Relaxed structures from a DFT study of CH3CH2CH2CH adsorbed on Si-terminated tetragonal WSi2(112)

They can include metastable forms and reference structures, such as a clean host or a free molecule. Learned potentials proposed many of the starting structures, and made any amorphous part.

A slab (C4H8Si60W24), relaxed in rev-vdW-DF2 with the first 48 atoms held:
96
Lattice="12.8777 0 0 -3.2607 9.6582 0 0 0 27.5" pbc="T T F"
Si 3.079 3.092 6
Si 9.518 3.092 6
Si -0.154 6.311 6
Si 6.285 6.311 6
Si 3.051 9.531 6
Si 9.49 9.531 6
Si 5.51 2.3 6.67
Si 11.949 2.3 6.67
Si 2.276 5.519 6.67
Si 8.715 5.519 6.67
Si -0.957 8.739 6.67
Si 5.482 8.739 6.67
W 1.479 1.485 7.322
W 7.918 1.485 7.322
W 4.685 4.705 7.322
W 11.124 4.705 7.322
W 1.451 7.924 7.322
W 7.89 7.924 7.322
Si 3.887 0.671 7.973
Si 10.326 0.671 7.973
Si 0.654 3.89 7.973
Si 7.093 3.89 7.973
Si 3.86 7.109 7.973
Si 10.299 7.109 7.973
Si 3.085 3.098 8.643
Si 9.524 3.098 8.643
Si -0.148 6.317 8.643
Si 6.29 6.317 8.643
Si 3.057 9.537 8.643
Si 9.496 9.537 8.643
W 5.493 2.283 9.294
W 11.932 2.283 9.294
W 2.26 5.503 9.294
W 8.699 5.503 9.294
W -0.973 8.722 9.294
W 5.465 8.722 9.294
Si 1.462 1.468 9.946
Si 7.901 1.468 9.946
Si 4.668 4.688 9.946
Si 11.107 4.688 9.946
Si 1.435 7.907 9.946
Si 7.874 7.907 9.946
Si 3.893 0.676 10.616
Si 10.332 0.676 10.616
Si 0.66 3.896 10.616
Si 7.099 3.896 10.616
Si 3.866 7.115 10.616
Si 10.304 7.115 10.616
W 3.074 3.095 11.277
W 9.514 3.088 11.272
W -0.154 6.304 11.272
W 6.281 6.31 11.278
W 3.051 9.522 11.272
W 9.487 9.527 11.273
Si 5.501 2.306 11.881
Si 11.936 2.297 11.874
Si 2.275 5.532 11.893
Si 8.711 5.518 11.881
Si -0.954 8.732 11.88
Si 5.467 8.731 11.887
Si 1.464 1.445 12.743
Si 7.913 1.454 12.747
Si 7.892 7.895 12.743
Si 4.665 4.678 12.768
Si 11.11 4.67 12.758
Si 1.442 7.878 12.779
W 3.922 0.702 13.176
W 10.361 0.711 13.182
W 0.672 3.919 13.172
W 7.122 3.925 13.181
W 3.897 7.149 13.24
W 10.335 7.144 13.18
Si 3.096 3.001 13.881
Si 9.524 3.043 13.889
Si -0.143 6.264 13.889
Si 6.311 6.26 13.885
Si 3.068 9.485 13.869
Si 9.505 9.483 13.891
Si -0.689 2.197 14.369
Si 5.793 2.155 14.384
Si 2.49 5.251 14.403
Si 8.963 5.41 14.386
Si -0.735 8.644 14.386
Si 5.779 8.62 14.379
C 3.334 6.452 15.471
H 4.224 5.983 15.924
H 1.778 7.879 15.965
C 2.658 7.406 16.441
H 3.363 8.227 16.673
H 1.319 4.907 16.994
H 0.179 6.258 17.181
C 1.061 5.77 17.628
C 2.222 6.752 17.763
H 3.092 6.244 18.217
H 1.936 7.557 18.462
H 0.76 5.374 18.609

A slab (C4H8Si60W24), relaxed in rev-vdW-DF2 with the first 48 atoms held:
96
Lattice="12.8777 0 0 -3.2607 9.6582 0 0 0 27.5" pbc="T T F"
Si 3.079 3.092 6
Si 9.518 3.092 6
Si -0.154 6.311 6
Si 6.285 6.311 6
Si 3.051 9.531 6
Si 9.49 9.531 6
Si 5.51 2.3 6.67
Si 11.949 2.3 6.67
Si 2.276 5.519 6.67
Si 8.715 5.519 6.67
Si -0.957 8.739 6.67
Si 5.482 8.739 6.67
W 1.479 1.485 7.322
W 7.918 1.485 7.322
W 4.685 4.705 7.322
W 11.124 4.705 7.322
W 1.451 7.924 7.322
W 7.89 7.924 7.322
Si 3.887 0.671 7.973
Si 10.326 0.671 7.973
Si 0.654 3.89 7.973
Si 7.093 3.89 7.973
Si 3.86 7.109 7.973
Si 10.299 7.109 7.973
Si 3.085 3.098 8.643
Si 9.524 3.098 8.643
Si -0.148 6.317 8.643
Si 6.29 6.317 8.643
Si 3.057 9.537 8.643
Si 9.496 9.537 8.643
W 5.493 2.283 9.294
W 11.932 2.283 9.294
W 2.26 5.503 9.294
W 8.699 5.503 9.294
W -0.973 8.722 9.294
W 5.465 8.722 9.294
Si 1.462 1.468 9.946
Si 7.901 1.468 9.946
Si 4.668 4.688 9.946
Si 11.107 4.688 9.946
Si 1.435 7.907 9.946
Si 7.874 7.907 9.946
Si 3.893 0.676 10.616
Si 10.332 0.676 10.616
Si 0.66 3.896 10.616
Si 7.099 3.896 10.616
Si 3.866 7.115 10.616
Si 10.304 7.115 10.616
W 3.074 3.093 11.267
W 9.511 3.087 11.271
W -0.151 6.306 11.287
W 6.276 6.311 11.269
W 3.05 9.522 11.271
W 9.504 9.546 11.341
Si 5.508 2.301 11.876
Si 11.945 2.291 11.881
Si 2.276 5.51 11.881
Si 8.699 5.509 11.878
Si -0.967 8.733 11.898
Si 5.481 8.728 11.881
Si 1.485 1.512 12.675
Si 11.077 4.692 12.743
Si 1.439 7.904 12.733
Si 7.844 7.896 12.743
Si 7.887 1.463 12.753
Si 4.655 4.688 12.763
W 10.315 7.115 13.141
W 3.925 0.695 13.171
W 10.373 0.701 13.195
W 0.68 3.927 13.183
W 7.119 3.917 13.186
W 3.887 7.14 13.185
Si 3.044 3.082 13.874
Si 9.447 3.11 13.883
Si -0.197 6.322 13.904
Si 6.24 6.319 13.891
Si 3.005 9.529 13.885
Si 9.385 9.401 14.012
Si 11.78 2.583 14.35
Si 5.455 2.436 14.377
Si 2.245 5.651 14.388
Si 8.625 5.741 14.384
Si -0.903 8.798 14.42
Si 5.395 8.946 14.388
C -2.279 9.474 15.566
H 1.636 1.854 15.832
H -2.689 8.623 16.142
C 1.241 1.024 16.444
H 0.287 1.394 16.869
H 3.159 0.327 17.131
C 2.232 0.734 17.575
H 2.998 2.763 17.75
H -1.433 9.6 18.229
C 2.558 1.983 18.39
H 1.652 2.404 18.852
H 3.275 1.765 19.194

A slab (C4H8Si60W24), relaxed in rev-vdW-DF2 with the first 48 atoms held:
96
Lattice="12.8777 0 0 -3.2607 9.6582 0 0 0 27.5" pbc="T T F"
Si 3.079 3.092 6
Si 9.518 3.092 6
Si -0.154 6.311 6
Si 6.285 6.311 6
Si 3.051 9.531 6
Si 9.49 9.531 6
Si 5.51 2.3 6.67
Si 11.949 2.3 6.67
Si 2.276 5.519 6.67
Si 8.715 5.519 6.67
Si -0.957 8.739 6.67
Si 5.482 8.739 6.67
W 1.479 1.485 7.322
W 7.918 1.485 7.322
W 4.685 4.705 7.322
W 11.124 4.705 7.322
W 1.451 7.924 7.322
W 7.89 7.924 7.322
Si 3.887 0.671 7.973
Si 10.326 0.671 7.973
Si 0.654 3.89 7.973
Si 7.093 3.89 7.973
Si 3.86 7.109 7.973
Si 10.299 7.109 7.973
Si 3.085 3.098 8.643
Si 9.524 3.098 8.643
Si -0.148 6.317 8.643
Si 6.29 6.317 8.643
Si 3.057 9.537 8.643
Si 9.496 9.537 8.643
W 5.493 2.283 9.294
W 11.932 2.283 9.294
W 2.26 5.503 9.294
W 8.699 5.503 9.294
W -0.973 8.722 9.294
W 5.465 8.722 9.294
Si 1.462 1.468 9.946
Si 7.901 1.468 9.946
Si 4.668 4.688 9.946
Si 11.107 4.688 9.946
Si 1.435 7.907 9.946
Si 7.874 7.907 9.946
Si 3.893 0.676 10.616
Si 10.332 0.676 10.616
Si 0.66 3.896 10.616
Si 7.099 3.896 10.616
Si 3.866 7.115 10.616
Si 10.304 7.115 10.616
W 3.082 3.085 11.286
W 9.509 3.091 11.269
W -0.141 6.327 11.34
W 6.283 6.303 11.271
W 3.046 9.532 11.267
W 9.483 9.526 11.272
Si 5.51 2.291 11.881
Si 11.932 2.289 11.878
Si 2.267 5.513 11.896
Si 8.713 5.509 11.881
Si -0.96 8.73 11.88
Si 5.48 8.74 11.877
Si 1.433 1.472 12.742
Si 4.669 4.684 12.735
Si 11.076 4.676 12.741
Si 1.457 7.951 12.675
Si 7.886 1.468 12.764
Si 7.859 7.903 12.753
W 0.672 3.896 13.141
W 3.913 0.707 13.185
W 10.353 0.698 13.185
W 7.121 3.921 13.185
W 3.895 7.133 13.171
W 10.345 7.141 13.196
Si 3.033 3.104 13.905
Si 9.472 3.099 13.892
Si 6.234 6.31 13.886
Si 3.012 9.52 13.877
Si 9.419 9.55 13.884
Si -0.266 6.179 14.006
Si -1.126 9.024 14.349
Si 5.464 2.451 14.387
Si 11.857 2.524 14.383
Si 2.316 5.595 14.422
Si 8.623 5.732 14.387
Si 5.42 8.884 14.376
C 0.933 6.242 15.573
H 1.734 8.203 15.997
H 0.517 5.37 16.115
C 1.119 7.431 16.496
H 0.137 7.91 16.681
H 3.227 5.575 17.18
H 3.835 7.242 17.213
C 3.182 6.526 17.736
C 1.754 7.059 17.844
H 1.115 6.315 18.352
H 1.749 7.957 18.484
H 3.61 6.339 18.731

A slab (C4H8Si60W24), relaxed in rev-vdW-DF2 with the first 48 atoms held:
96
Lattice="12.8777 0 0 -3.2607 9.6582 0 0 0 27.5" pbc="T T F"
Si 3.079 3.092 6
Si 9.518 3.092 6
Si -0.154 6.311 6
Si 6.285 6.311 6
Si 3.051 9.531 6
Si 9.49 9.531 6
Si 5.51 2.3 6.67
Si 11.949 2.3 6.67
Si 2.276 5.519 6.67
Si 8.715 5.519 6.67
Si -0.957 8.739 6.67
Si 5.482 8.739 6.67
W 1.479 1.485 7.322
W 7.918 1.485 7.322
W 4.685 4.705 7.322
W 11.124 4.705 7.322
W 1.451 7.924 7.322
W 7.89 7.924 7.322
Si 3.887 0.671 7.973
Si 10.326 0.671 7.973
Si 0.654 3.89 7.973
Si 7.093 3.89 7.973
Si 3.86 7.109 7.973
Si 10.299 7.109 7.973
Si 3.085 3.098 8.643
Si 9.524 3.098 8.643
Si -0.148 6.317 8.643
Si 6.29 6.317 8.643
Si 3.057 9.537 8.643
Si 9.496 9.537 8.643
W 5.493 2.283 9.294
W 11.932 2.283 9.294
W 2.26 5.503 9.294
W 8.699 5.503 9.294
W -0.973 8.722 9.294
W 5.465 8.722 9.294
Si 1.462 1.468 9.946
Si 7.901 1.468 9.946
Si 4.668 4.688 9.946
Si 11.107 4.688 9.946
Si 1.435 7.907 9.946
Si 7.874 7.907 9.946
Si 3.893 0.676 10.616
Si 10.332 0.676 10.616
Si 0.66 3.896 10.616
Si 7.099 3.896 10.616
Si 3.866 7.115 10.616
Si 10.304 7.115 10.616
W 3.072 3.091 11.268
W 9.513 3.09 11.272
W -0.151 6.307 11.282
W 6.277 6.311 11.273
W 3.048 9.525 11.275
W 9.486 9.529 11.271
Si 5.503 2.305 11.88
Si 11.944 2.289 11.873
Si 2.292 5.515 11.894
Si 8.712 5.517 11.88
Si -0.953 8.733 11.882
Si 5.474 8.726 11.883
Si 11.083 4.689 12.74
Si 1.444 1.472 12.754
Si 7.885 1.482 12.752
Si 4.643 4.692 12.786
Si 1.428 7.908 12.768
Si 7.858 7.916 12.757
W 3.921 0.704 13.176
W 10.363 0.708 13.179
W 0.683 3.906 13.17
W 7.127 3.923 13.178
W 3.904 7.145 13.245
W 10.332 7.145 13.18
Si 3.036 3.102 13.885
Si 9.47 3.107 13.891
Si -0.251 6.323 13.887
Si 6.258 6.323 13.875
Si 9.438 9.543 13.886
Si 3.011 9.558 13.877
Si 5.427 2.499 14.391
Si 11.847 2.538 14.372
Si 1.993 5.74 14.394
Si 8.62 5.743 14.391
Si -1.082 9.003 14.386
Si 5.399 8.996 14.373
C 3.268 6.478 15.453
H 3.988 5.73 15.821
H 2.175 8.226 16.128
C 2.93 7.512 16.513
H 3.834 8.116 16.73
H 1.092 5.333 17.071
H 0.3 6.913 17.288
C 1.052 6.227 17.714
C 2.414 6.91 17.83
H 3.16 6.195 18.218
H 2.349 7.724 18.572
H 0.688 5.9 18.699
